Relaxed surfaces of NiNb4Se8 (P63/mmc)

Miller indices refer to the conventional cell with roughly a = 7.0 Å, c = 12.6 Å. A slab's termination, or an adsorbate's site, needn't be the most stable one. Unless it was free, the lattice is the bulk crystal's, which may come from another functional.

A (0001) slab (16 Nb, 4 Ni and 32 Se atoms, net moment 5 μB), relaxed in r2SCAN:
52
Lattice="6.968 0 0 0 12.0689 0 0 0 27.3972" pbc="T T F"
Ni 0 12.036 7.888
Se 0 4.04 8.826
Se 3.484 10.033 8.791
Se 1.781 1.05 8.872
Se 5.187 1.05 8.872
Se 3.484 4.033 8.923
Se 1.737 7.035 8.924
Se 5.231 7.035 8.924
Se 0 9.957 8.887
Nb 3.484 6.04 10.539
Nb 3.484 11.927 10.535
Nb 1.66 3.087 10.561
Nb 5.308 3.087 10.561
Nb 0 5.942 10.564
Nb 1.852 9.095 10.551
Nb 5.116 9.095 10.551
Nb 0 12.045 10.551
Se 1.753 1.004 12.163
Se 5.215 1.004 12.163
Se 3.484 4.019 12.207
Se 1.736 7.047 12.202
Se 5.232 7.047 12.202
Se 0 10.034 12.175
Se 0 4.024 12.279
Se 3.484 10.061 12.281
Ni 3.484 6.042 13.713
Ni 0 12.061 13.684
Se 3.484 2.011 15.118
Se 0 8.042 15.117
Se 0 2.016 15.19
Se 1.731 5.03 15.234
Se 5.237 5.03 15.234
Se 3.484 8.07 15.222
Se 1.748 11.056 15.195
Se 5.22 11.056 15.195
Nb 3.484 0.093 16.834
Nb 1.824 2.947 16.836
Nb 5.144 2.947 16.836
Nb 3.484 6.059 16.846
Nb 1.632 9.008 16.846
Nb 5.336 9.008 16.846
Nb 0 6.177 16.863
Nb 0 12.063 16.858
Se 0 2.001 18.474
Se 1.703 4.984 18.525
Se 5.265 4.984 18.525
Se 3.484 8.146 18.51
Se 1.747 11.068 18.473
Se 5.221 11.068 18.473
Se 3.484 1.994 18.571
Se 0 8.071 18.606
Ni 3.484 6.068 19.509

A (0001) slab with H added as an adsorbate (1 H, 16 Nb, 4 Ni and 32 Se atoms, net moment 4 μB), relaxed in r2SCAN with the first 27 atoms held:
53
Lattice="6.968 0 0 0 12.0689 0 0 0 27.3972" pbc="T T F"
Ni 0 12.036 6.638
Se 3.484 10.033 7.541
Se 1.781 1.05 7.622
Se 5.187 1.05 7.622
Se 0 4.04 7.576
Se 0 9.957 7.637
Se 3.484 4.033 7.673
Se 1.737 7.035 7.674
Se 5.231 7.035 7.674
Nb 1.66 3.087 9.311
Nb 5.308 3.087 9.311
Nb 0 5.942 9.314
Nb 3.484 6.04 9.289
Nb 1.852 9.095 9.301
Nb 5.116 9.095 9.301
Nb 3.484 11.927 9.285
Nb 0 12.045 9.301
Se 1.753 1.004 10.913
Se 5.215 1.004 10.913
Se 0 10.034 10.925
Se 0 4.024 11.029
Se 3.484 4.019 10.957
Se 1.736 7.047 10.952
Se 5.232 7.047 10.952
Se 3.484 10.061 11.031
Ni 0 12.061 12.434
Ni 3.484 6.042 12.463
Se 3.494 2.003 13.867
Se 6.962 2.01 13.942
Se 0.021 8.034 13.862
Se 5.229 11.054 13.944
Se 1.725 5.016 13.968
Se 5.238 5.025 13.981
Se 3.5 8.067 13.97
Se 1.751 11.053 13.952
Nb 3.491 0.089 15.588
Nb 1.819 2.937 15.576
Nb 5.134 2.951 15.592
Nb 3.472 6.045 15.587
Nb 6.967 6.164 15.609
Nb 1.642 9 15.605
Nb 5.367 9.003 15.587
Nb 0.003 12.06 15.613
Se 6.962 2.008 17.223
Se 1.695 4.97 17.236
Se 3.521 8.112 17.238
Se 1.753 11.061 17.229
Se 5.228 11.058 17.223
Se 3.481 1.992 17.323
Se 5.211 5.032 17.284
Se 0.02 8.054 17.357
Ni 3.352 6.105 18.296
H 2.253 6.743 18.984

A (0001) slab with H added as an adsorbate (1 H, 16 Nb, 4 Ni and 32 Se atoms, net moment 5.4 μB), relaxed in r2SCAN with the first 27 atoms held:
53
Lattice="6.968 0 0 0 12.0689 0 0 0 27.3972" pbc="T T F"
Ni 0 12.036 6.638
Se 3.484 10.033 7.541
Se 1.781 1.05 7.622
Se 5.187 1.05 7.622
Se 0 4.04 7.576
Se 0 9.957 7.637
Se 3.484 4.033 7.673
Se 1.737 7.035 7.674
Se 5.231 7.035 7.674
Nb 1.66 3.087 9.311
Nb 5.308 3.087 9.311
Nb 0 5.942 9.314
Nb 3.484 6.04 9.289
Nb 1.852 9.095 9.301
Nb 5.116 9.095 9.301
Nb 3.484 11.927 9.285
Nb 0 12.045 9.301
Se 1.753 1.004 10.913
Se 5.215 1.004 10.913
Se 0 10.034 10.925
Se 0 4.024 11.029
Se 3.484 4.019 10.957
Se 1.736 7.047 10.952
Se 5.232 7.047 10.952
Se 3.484 10.061 11.031
Ni 0 12.061 12.434
Ni 3.484 6.042 12.463
Se 3.484 2.006 13.886
Se 0 8.055 13.872
Se 0 2.007 13.964
Se 1.729 5.022 13.963
Se 5.239 5.022 13.963
Se 3.484 8.058 13.975
Se 1.745 11.053 13.962
Se 5.223 11.053 13.962
Nb 3.484 0.086 15.601
Nb 1.83 2.963 15.604
Nb 5.138 2.963 15.604
Nb 3.484 6.025 15.621
Nb 0 6.162 15.594
Nb 1.64 8.995 15.611
Nb 5.328 8.995 15.611
Nb 0 12.055 15.635
Se 0 2.014 17.237
Se 1.699 5.032 17.247
Se 5.269 5.032 17.247
Se 1.752 11.053 17.241
Se 5.216 11.053 17.241
Se 3.484 2 17.337
Se 3.484 8.055 17.259
Se 0 8.051 17.355
Ni 3.484 6.01 18.491
H 3.484 6.36 19.936

A (0001) slab with H added as an adsorbate (1 H, 16 Nb, 4 Ni and 32 Se atoms, net moment 4.8 μB), relaxed in r2SCAN with the first 27 atoms held:
53
Lattice="6.968 0 0 0 12.0689 0 0 0 27.3972" pbc="T T F"
Ni 0 12.036 6.638
Se 3.484 10.033 7.541
Se 1.781 1.05 7.622
Se 5.187 1.05 7.622
Se 0 4.04 7.576
Se 0 9.957 7.637
Se 3.484 4.033 7.673
Se 1.737 7.035 7.674
Se 5.231 7.035 7.674
Nb 1.66 3.087 9.311
Nb 5.308 3.087 9.311
Nb 0 5.942 9.314
Nb 3.484 6.04 9.289
Nb 1.852 9.095 9.301
Nb 5.116 9.095 9.301
Nb 3.484 11.927 9.285
Nb 0 12.045 9.301
Se 1.753 1.004 10.913
Se 5.215 1.004 10.913
Se 0 10.034 10.925
Se 0 4.024 11.029
Se 3.484 4.019 10.957
Se 1.736 7.047 10.952
Se 5.232 7.047 10.952
Se 3.484 10.061 11.031
Ni 0 12.061 12.434
Ni 3.484 6.042 12.463
Se 3.484 2.015 13.888
Se 0 8.028 13.874
Se 1.781 11.072 13.922
Se 5.187 11.072 13.922
Se 0 2.001 13.955
Se 1.731 5.034 13.99
Se 5.237 5.034 13.99
Se 3.484 8.085 13.974
Nb 3.484 0.083 15.596
Nb 1.817 2.954 15.594
Nb 5.151 2.954 15.594
Nb 3.484 6.071 15.604
Nb 0 6.162 15.623
Nb 1.642 9.034 15.61
Nb 5.326 9.034 15.61
H 0 10.048 15.609
Nb 0 12.029 15.615
Se 0 1.985 17.226
Se 3.484 2.002 17.319
Se 1.702 4.985 17.285
Se 5.266 4.985 17.285
Se 3.484 8.164 17.28
Se 1.771 11.091 17.269
Se 5.197 11.091 17.269
Se 0 8.052 17.376
Ni 3.484 6.071 18.26

A (0001) slab with OH added as an adsorbate (1 H, 16 Nb, 4 Ni, 1 O and 32 Se atoms, net moment 5.8 μB), relaxed in r2SCAN with the first 27 atoms held:
54
Lattice="6.968 0 0 0 12.0689 0 0 0 27.3972" pbc="T T F"
Ni 0 12.036 6.638
Se 3.484 10.033 7.541
Se 1.781 1.05 7.622
Se 5.187 1.05 7.622
Se 0 4.04 7.576
Se 0 9.957 7.637
Se 3.484 4.033 7.673
Se 1.737 7.035 7.674
Se 5.231 7.035 7.674
Nb 1.66 3.087 9.311
Nb 5.308 3.087 9.311
Nb 0 5.942 9.314
Nb 3.484 6.04 9.289
Nb 1.852 9.095 9.301
Nb 5.116 9.095 9.301
Nb 3.484 11.927 9.285
Nb 0 12.045 9.301
Se 1.753 1.004 10.913
Se 5.215 1.004 10.913
Se 0 10.034 10.925
Se 0 4.024 11.029
Se 3.484 4.019 10.957
Se 1.736 7.047 10.952
Se 5.232 7.047 10.952
Se 3.484 10.061 11.031
Ni 0 12.061 12.434
Ni 3.484 6.042 12.463
Se 3.492 2.013 13.878
Se 0.009 8.049 13.871
Se 1.754 11.053 13.95
Se 0.003 2.011 13.952
Se 1.744 5.035 13.98
Se 5.236 5.034 13.977
Se 3.489 8.056 13.98
Se 5.228 11.056 13.955
Nb 3.485 0.084 15.592
Nb 1.829 2.956 15.591
Nb 5.145 2.966 15.596
Nb 3.495 6.047 15.637
Nb 6.966 6.167 15.601
Nb 1.645 9.002 15.605
Nb 5.337 8.997 15.601
Nb 0.012 12.058 15.62
Se 0.002 2.009 17.228
Se 1.706 5.006 17.244
Se 1.756 11.059 17.235
Se 5.221 11.059 17.228
Se 3.489 1.999 17.326
Se 5.265 5.014 17.269
Se 3.494 8.099 17.272
Se 0.008 8.062 17.354
Ni 3.466 6.028 18.502
O 3.101 5.817 20.203
H 2.31 5.355 20.497

A (10-11) slab (32 Nb, 8 Ni and 64 Se atoms, net moment 7.4 μB), relaxed in r2SCAN:
104
Lattice="13.936 0 0 3.484 13.986 0 0 0 25.6677" pbc="T T F"
Se 12.167 3.011 7.027
Se 7.253 10.396 6.982
Se 10.68 10.599 7.133
Se 4.427 11.297 7.101
Se 15.364 11.579 7.249
Se 4.864 3.649 7.374
Se 8.653 4.448 8.331
Se 1.428 4.751 8.367
Ni 3.092 12.296 8.627
Nb 10.632 2.901 8.948
Se 6.998 7.764 8.949
Se 3.552 7.951 8.86
Se 13.943 7.975 8.87
Nb 8.731 9.722 8.853
Nb 5.359 9.836 8.85
Nb 13.732 2.921 8.971
Nb 6.641 3.166 8.972
Se 10.427 7.73 9.041
Nb 11.974 9.714 8.969
Nb 15.844 9.901 8.977
Nb 3.144 2.982 9.058
Se 10.327 0.556 9.642
Se 13.85 0.511 9.702
Se 3.355 0.572 9.656
Se 6.864 0.76 9.658
Ni 7.138 5.666 10.238
Ni 14.079 5.741 10.204
Se 7.048 10.921 10.427
Se 13.876 10.9 10.396
Se 10.406 10.888 10.533
Se 3.567 10.991 10.535
Se 10.42 3.601 11.324
Nb 1.699 1.579 11.43
Nb 8.676 1.637 11.383
Nb 12.042 1.592 11.393
Nb 5.044 1.666 11.381
Se 13.829 3.524 11.38
Se 3.356 3.634 11.391
Se 6.85 3.584 11.415
Nb 7.043 8.474 11.544
Nb 10.518 8.507 11.526
Nb 14.008 8.503 11.496
Nb 3.564 8.55 11.458
Se 1.859 6.631 11.676
Se 5.286 6.601 11.683
Se 12.283 6.584 11.683
Se 8.805 6.582 11.756
Se 5.168 13.194 12.538
Se 12.123 13.239 12.457
Se 15.612 13.217 12.507
Se 8.634 13.265 12.484
Ni 13.91 11.404 12.813
Ni 6.994 11.361 12.855
Se 15.736 9.571 13.13
Se 5.292 9.548 13.161
Se 8.78 9.526 13.21
Se 12.27 9.499 13.184
Se 8.615 2.197 13.911
Se 1.625 2.147 13.992
Se 5.137 2.195 13.984
Se 12.134 2.178 13.985
Nb 6.902 0.271 14.142
Nb 10.377 0.304 14.123
Nb 13.856 0.228 14.21
Nb 3.412 0.275 14.172
Nb 15.721 7.2 14.238
Se 14.064 5.145 14.277
Se 7 5.178 14.344
Se 10.57 5.195 14.253
Se 3.591 5.254 14.288
Nb 8.744 7.141 14.285
Nb 12.376 7.112 14.286
Nb 5.378 7.187 14.275
Se 3.401 11.774 15.133
Se 10.498 11.876 15.135
Se 13.856 11.844 15.241
Se 7.028 11.865 15.272
Ni 10.282 3.113 15.43
Ni 3.341 3.038 15.464
Se 10.556 8.018 16.009
Se 7.093 8.223 16.026
Se 14.065 8.207 16.012
Se 3.57 8.267 15.966
Se 6.993 1.049 16.627
Nb 14.276 5.796 16.609
Se 10.422 1.014 16.719
Nb 10.779 5.612 16.695
Nb 3.688 5.857 16.697
Nb 6.788 5.877 16.719
Nb 5.06 12.864 16.691
Nb 8.93 13.051 16.699
Se 3.477 0.803 16.798
Se 13.868 0.828 16.807
Nb 15.545 12.928 16.818
Nb 12.173 13.043 16.815
Ni 3.876 10.469 17.041
Se 2.056 4.027 17.3
Se 8.767 4.331 17.337
Se 12.556 5.129 18.294
Se 5.54 11.186 18.419
Se 10.224 12.166 18.535
Se 5.253 5.767 18.641
Se 16.477 11.468 18.567
Se 13.651 12.368 18.686

A (11-22) slab (32 Nb, 8 Ni and 64 Se atoms, net moment 9 μB), relaxed in r2SCAN:
104
Lattice="12.0689 0 0 0 14.4134 0 0 0 26.9793" pbc="T T F"
Se 6.348 9.135 6.65
Se 10.999 9.066 6.774
Se 7.153 2.395 7.043
Se 11.862 2.865 7.146
Nb 8.625 8.695 7.545
Nb 9.51 1.999 7.773
Ni 0.165 5.076 7.922
Se 1.897 6.612 8.002
Se 10.053 14.018 8.029
Se 8.094 6.342 8.09
Se 4.043 14.397 8.177
Nb 12.002 8.009 8.764
Nb 6.303 8.032 8.927
Nb 6.148 1.252 8.999
Nb 11.855 1.126 9.112
Se 1.812 9.604 9.462
Se 4.973 5.877 9.558
Se 1.047 13.274 9.594
Se 7.037 13.342 9.578
Se 4.171 2.622 9.666
Se 11.019 5.837 9.725
Se 8.093 9.717 9.732
Se 10.045 2.685 10.061
Nb 8.97 7.346 10.338
Nb 9.126 0.315 10.415
Nb 3.145 0.233 10.537
Nb 2.884 7.307 10.451
Ni 0.177 11.026 10.567
Ni 5.912 3.821 10.672
Se 4.982 8.83 11.046
Se 1.985 5.026 11.139
Se 11.071 8.801 11.059
Se 4.048 12.337 11.11
Se 10.114 12.366 11.136
Se 7.973 5.059 11.208
Se 1.063 1.712 11.265
Se 7.071 1.733 11.324
Nb 5.959 6.523 11.909
Nb 0.078 6.546 11.969
Nb 0.055 13.802 11.983
Nb 5.958 13.836 11.967
Se 7.076 11.54 12.639
Se 7.987 7.969 12.684
Se 1.98 8.125 12.691
Se 1.086 11.543 12.724
Se 10.098 0.785 12.813
Se 4.066 0.945 12.824
Se 4.935 4.299 12.785
Se 11.03 4.284 12.774
Nb 2.909 5.839 13.392
Ni 6.04 9.375 13.398
Nb 3.124 13.048 13.426
Ni 0.005 2.139 13.581
Nb 8.943 5.675 13.587
Nb 9.159 12.88 13.553
Se 4.995 7.23 14.205
Se 10.97 7.215 14.195
Se 10.101 10.569 14.155
Se 4.064 10.729 14.167
Se 8.014 3.39 14.288
Se 1.953 3.545 14.295
Se 1.041 14.387 14.34
Se 7.12 14.384 14.255
Nb 6.112 4.968 15.01
Nb 6.09 12.126 14.996
Nb 11.992 12.092 15.012
Nb 11.993 4.992 15.071
Se 1.036 9.782 15.655
Se 7.097 9.802 15.714
Se 1.938 6.455 15.771
Se 8.02 6.489 15.84
Se 4.079 13.562 15.843
Se 5.036 2.713 15.92
Se 11.016 2.684 15.933
Se 10.083 13.591 15.869
Ni 11.946 7.694 16.308
Ni 6.211 0.488 16.412
Nb 9.18 11.281 16.442
Nb 8.919 4.207 16.528
Nb 2.935 4.168 16.641
Nb 3.092 11.2 16.564
Se 4.01 8.83 16.919
Se 2.058 1.797 17.248
Se 4.985 5.677 17.254
Se 10.205 8.892 17.314
Se 11.008 5.637 17.421
Se 1.003 12.586 17.401
Se 7.081 12.654 17.385
Se 7.847 1.91 17.517
Nb 5.82 10.388 17.867
Nb 0.113 10.262 17.98
Nb 0.269 3.483 18.052
Nb 5.968 3.505 18.215
Se 10.078 11.531 18.802
Se 2.06 5.172 18.89
Se 4.019 11.91 18.95
Se 7.931 4.902 18.977
Ni 6.2 6.438 19.057
Nb 3.475 9.515 19.206
Nb 2.59 2.819 19.434
Se 5.827 8.649 19.833
Se 1.118 9.119 19.936
Se 4.965 2.448 20.205
Se 0.314 2.379 20.33

A (0001) slab (8 Nb, 2 Ni and 16 Se atoms, net moment 2.7 μB), relaxed in r2SCAN with the first 13 atoms held:
26
Lattice="6.968 0 0 -3.484 6.0345 0 0 0 25.9737" pbc="T T F"
Nb 0 0 10.544
Nb -1.643 3.074 10.544
Nb 1.643 3.074 10.544
Nb 0 5.92 10.544
Se 1.752 1.012 12.185
Se 5.216 1.012 12.185
Se 3.484 4.011 12.185
Se 0 4.023 12.275
Ni 0 0 13.699
Se 3.484 2.011 15.122
Se 0 2.023 15.212
Se -1.732 5.023 15.212
Se 1.732 5.023 15.212
Ni 0 0 7.887
Se 0 4.023 8.801
Se 1.797 1.037 8.864
Se 5.171 1.037 8.864
Se 3.484 3.96 8.864
Nb 3.484 0.106 16.847
Nb 1.834 2.964 16.847
Nb 5.134 2.964 16.847
Nb 0 0 16.883
Se 0 2.028 18.481
Se -1.728 5.021 18.481
Se 1.728 5.021 18.481
Se 3.484 2.011 18.586

A (11-22) slab (32 Nb, 8 Ni and 64 Se atoms, net moment 10.8 μB), relaxed in r2SCAN with the first 34 atoms held:
104
Lattice="12.0689 0 0 0 14.4134 0 0 0 26.8928" pbc="T T F"
Se 1.012 3.35 11.242
Se 7.046 3.36 11.224
Se 5.023 10.557 11.242
Se 11.057 10.567 11.224
Nb 6.034 1.077 11.965
Nb 11.955 1.077 11.965
Nb 0 8.284 11.965
Nb 6.148 8.284 11.965
Se 5.023 6.01 12.688
Se 11.057 6 12.705
Se 1.012 13.217 12.688
Se 7.046 13.207 12.705
Se 4.011 2.513 12.758
Se 10.057 2.592 12.801
Se 2.023 9.72 12.758
Se 8.046 9.799 12.801
Nb 9.109 0.282 13.403
Nb 8.995 7.489 13.403
Ni 6.034 3.838 13.49
Ni 0 11.045 13.49
Nb 3.074 0.187 13.576
Nb 2.96 7.394 13.576
Se 2.011 5.084 14.178
Se 8.058 5.163 14.221
Se 4.023 12.291 14.178
Se 10.046 12.37 14.221
Se 1.012 1.676 14.274
Se 7.046 1.666 14.292
Se 5.023 8.882 14.274
Se 11.057 8.873 14.292
Nb 0.114 6.599 15.015
Nb 6.034 6.599 15.015
Nb 0 13.806 15.015
Nb 5.92 13.806 15.015
Se 1.061 4.032 7.054
Se 5.783 4.538 7.12
Se 4.973 11.239 7.054
Se 0.252 11.744 7.12
Nb 3.441 3.625 7.74
Nb 2.594 10.832 7.74
Se 4.014 1.224 7.983
Ni 6.26 6.729 7.955
Se 2.021 8.431 7.983
Ni 11.843 13.936 7.955
Se 10.237 1.225 8.075
Se 7.867 8.432 8.075
Nb 0.059 2.744 8.918
Nb 5.975 9.951 8.918
Nb 5.763 2.793 9.081
Nb 0.271 10 9.081
Se 7.053 0.531 9.57
Se 10.167 4.181 9.578
Se 11.051 7.738 9.57
Se 7.936 11.387 9.578
Se 1.042 0.477 9.665
Se 4.993 7.684 9.665
Se 3.959 4.379 10.012
Se 2.075 11.586 10.012
Nb 3.103 1.972 10.357
Nb 2.931 9.179 10.357
Nb 9.161 1.862 10.515
Nb 8.942 9.069 10.515
Ni 11.938 5.504 10.563
Ni 6.165 12.711 10.563
Se 8.047 6.765 11.114
Se 10.056 13.972 11.114
Se 1.98 6.842 11.151
Se 4.055 14.049 11.151
Se 10.065 0.862 15.787
Se 5.019 4.307 15.845
Se 11.104 4.326 15.82
Se 8.038 8.069 15.787
Se 1.015 11.514 15.845
Se 7 11.532 15.82
Se 4.018 0.903 15.864
Se 2.016 8.109 15.864
Ni 0.114 2.15 16.389
Ni 5.92 9.357 16.389
Nb 2.918 5.804 16.468
Nb 3.116 13.011 16.468
Nb 9.039 5.766 16.579
Nb 9.065 12.972 16.579
Se 8.118 3.409 17.157
Se 9.985 10.615 17.157
Se 7.017 0.015 17.333
Se 1.885 3.416 17.345
Se 11.086 7.222 17.333
Se 4.15 10.623 17.345
Se 1.025 0.007 17.38
Se 5.01 7.213 17.38
Nb 6.315 5.051 17.998
Nb 11.789 12.257 17.998
Nb 0.061 5.019 18.118
Nb 5.973 12.226 18.118
Se 8.127 6.712 18.845
Se 9.976 13.919 18.845
Se 2.009 6.308 18.878
Se 4.025 13.515 18.878
Nb 8.668 4.364 19.359
Nb 9.435 11.571 19.359
Se 11.048 3.947 20.075
Se 7.056 11.153 20.075
Se 6.393 3.886 20.243
Se 11.71 11.092 20.243

A (20-23) slab (40 Nb, 10 Ni and 80 Se atoms, net moment 11.7 μB), relaxed in r2SCAN with the first 53 atoms held:
130
Lattice="6.968 0 0 3.484 31.0565 0 0 0 28.2638" pbc="T T F"
Ni 3.484 18.895 11.68
Nb 1.643 14.607 12.247
Nb 5.325 14.607 12.247
Nb 6.968 30.102 12.293
Se 1.732 0.968 12.428
Se 5.236 0.968 12.428
Se 3.484 16.486 12.442
Nb 3.484 30.035 12.386
Se 6.968 16.566 12.485
Se 1.752 8.432 12.846
Se 5.216 8.432 12.846
Se 3.484 23.971 12.831
Ni 6.968 10.252 12.906
Se 6.968 24.037 12.894
Se 3.484 27.523 12.919
Se 1.752 12.071 12.967
Se 5.216 12.071 12.967
Se 6.968 27.589 12.981
Se 6.968 3.937 13.327
Se 3.484 4.018 13.37
Se 5.236 19.536 13.385
Se 8.7 19.536 13.385
Nb 6.968 21.525 13.426
Nb 3.484 21.458 13.519
Nb 1.643 5.897 13.565
Nb 5.325 5.897 13.565
Ni 3.484 1.608 14.132
Nb 6.968 12.815 14.745
Nb 5.127 28.376 14.698
Nb 8.809 28.376 14.698
Nb 3.484 12.748 14.837
Se 1.752 14.737 14.879
Se 5.216 14.737 14.879
Se 3.484 30.336 14.937
Se 6.968 30.255 14.893
Se 3.484 6.684 15.283
Se 6.968 6.75 15.345
Se 5.236 22.202 15.297
Se 8.7 22.202 15.297
Se 3.484 10.236 15.37
Se 6.968 10.302 15.432
Ni 3.484 24.021 15.358
Se 5.236 25.841 15.418
Se 8.7 25.841 15.418
Se 1.732 2.249 15.836
Se 5.236 2.249 15.836
Se 3.484 17.707 15.779
Se 6.968 17.787 15.822
Nb 6.968 4.238 15.878
Nb 3.484 4.171 15.971
Nb 5.127 19.666 16.017
Nb 8.809 19.666 16.017
Ni 6.968 15.378 16.583
Se 1.706 4.452 7.325
Se 5.259 4.452 7.334
Se 1.868 11.805 7.679
Se 5.111 11.808 7.681
Se 3.483 0.214 7.933
Nb 3.482 2.716 7.882
Nb 6.968 2.674 7.868
Se 6.969 0.192 7.994
Se 1.819 15.478 8.064
Se 5.149 15.481 8.068
Ni 3.489 13.577 8.185
Se 6.968 7.824 8.347
Se 3.484 7.859 8.251
Nb 1.782 9.695 8.848
Nb 5.187 9.696 8.848
Ni 6.966 5.335 9.111
Se 3.424 24.641 9.714
Nb 1.809 0.89 9.839
Nb 5.161 0.878 9.836
Nb 3.48 16.343 9.813
Se 6.99 24.779 9.76
Nb 6.971 16.243 9.924
Se 5.194 18.225 9.878
Se 8.747 18.232 9.881
Se 6.967 2.808 10.28
Se 3.489 2.871 10.271
Se 6.97 13.761 10.448
Se 6.968 10.379 10.53
Se 5.22 29.399 10.503
Se 8.718 29.362 10.507
Se 3.484 10.407 10.594
Se 3.485 13.803 10.581
Se 3.498 21.328 10.828
Se 6.933 21.335 10.816
Se 1.749 5.853 10.858
Se 5.218 5.851 10.859
Nb 3.485 7.84 10.945
Nb 6.966 7.761 11.044
Ni 8.746 25.917 10.983
Nb 8.656 23.246 11.105
Nb 5.296 23.311 11.098
Nb 1.804 11.046 17.155
Nb 5.161 10.994 17.162
Ni 1.713 8.377 17.302
Nb 6.952 26.544 17.308
Nb 3.47 26.591 17.262
Se 5.197 28.542 17.33
Se 8.671 28.532 17.298
Se 3.523 12.966 17.444
Se 6.984 12.991 17.439
Se 1.743 4.939 17.739
Se 5.238 4.912 17.742
Se 6.975 20.426 17.819
Se 3.528 20.446 17.908
Se 3.478 23.992 17.914
Se 6.963 23.981 17.953
Se 3.496 0.387 18.139
Se 0.062 0.466 18.103
Nb 3.634 17.969 18.199
Nb 7.045 17.967 18.287
Nb 1.853 2.377 18.441
Nb 5.206 2.387 18.406
Se 3.474 9.525 18.506
Se 5.393 16.108 18.486
Se 7.034 9.672 18.554
Ni 3.326 29.286 18.975
Nb 5.219 25.219 19.343
Nb 8.713 25.233 19.342
Se 8.863 17.401 19.878
Se 3.491 27.033 19.948
Se 6.958 27 19.94
Se 6.991 3.056 20.253
Se 3.557 3.161 20.305
Nb 0.278 0.587 20.596
Nb 3.478 0.697 20.567
Se 8.836 30.027 20.925
Se 1.907 0.051 22.374

A (10-12) slab (24 Nb, 6 Ni and 48 Se atoms, net moment 8.9 μB), relaxed in r2SCAN:
78
Lattice="6.968 0 0 0 17.46 0 0 0 27.8621" pbc="T T F"
Se 1.709 4.122 7.62
Se 5.259 4.122 7.62
Se 3.484 17.323 7.6
Se 0 17.278 7.67
Nb 0 2.292 7.934
Nb 3.484 2.331 7.959
Se 3.484 7.399 8.945
Se 1.849 11.372 8.922
Se 5.119 11.372 8.922
Se 0 7.353 9.031
Ni 0 4.817 9.441
Nb 1.8 0.206 9.596
Nb 5.168 0.206 9.596
Ni 3.484 12.999 9.695
Nb 1.774 9.122 9.803
Nb 5.194 9.122 9.803
Se 1.736 15.004 9.813
Se 5.232 15.004 9.813
Se 0 2.019 10.335
Se 3.484 2.092 10.343
Se 1.751 5.041 11.237
Se 5.217 5.041 11.237
Nb 3.484 6.993 11.606
Se 0 9.573 11.573
Se 3.484 9.591 11.624
Nb 0 6.906 11.689
Nb 3.484 15.491 11.694
Nb 0 15.429 11.774
Se 0 12.878 12.031
Se 3.484 12.931 12.116
Se 1.736 17.343 12.186
Se 5.232 17.343 12.186
Se 0 2.869 13.494
Se 3.484 2.944 13.548
Se 1.757 7.356 13.552
Se 5.211 7.356 13.552
Ni 3.484 0.388 13.931
Nb 1.633 4.783 13.919
Nb 5.335 4.783 13.919
Ni 0 9.118 13.931
Nb 1.633 13.452 13.943
Nb 5.335 13.452 13.943
Se 1.757 10.88 14.31
Se 5.211 10.88 14.31
Se 3.484 15.291 14.314
Se 0 15.366 14.368
Se 1.736 0.892 15.677
Se 5.232 0.892 15.677
Se 3.484 5.304 15.746
Se 0 5.357 15.831
Nb 0 2.806 16.088
Nb 3.484 2.744 16.168
Se 3.484 8.644 16.238
Nb 0 11.329 16.173
Se 0 8.662 16.289
Nb 3.484 11.242 16.256
Se 1.751 13.194 16.625
Se 5.217 13.194 16.625
Se 3.484 16.143 17.519
Se 0 16.216 17.527
Se 1.736 3.231 18.049
Se 5.232 3.231 18.049
Nb 1.774 9.113 18.059
Nb 5.194 9.113 18.059
Ni 3.484 5.236 18.167
Nb 1.8 0.569 18.266
Nb 5.168 0.569 18.266
Ni 0 13.418 18.421
Se 0 10.882 18.831
Se 1.849 6.863 18.94
Se 5.119 6.863 18.94
Se 3.484 10.836 18.917
Nb 0 15.943 19.928
Nb 3.484 15.904 19.903
Se 0 0.957 20.192
Se 1.709 14.113 20.242
Se 5.259 14.113 20.242
Se 3.484 0.912 20.262
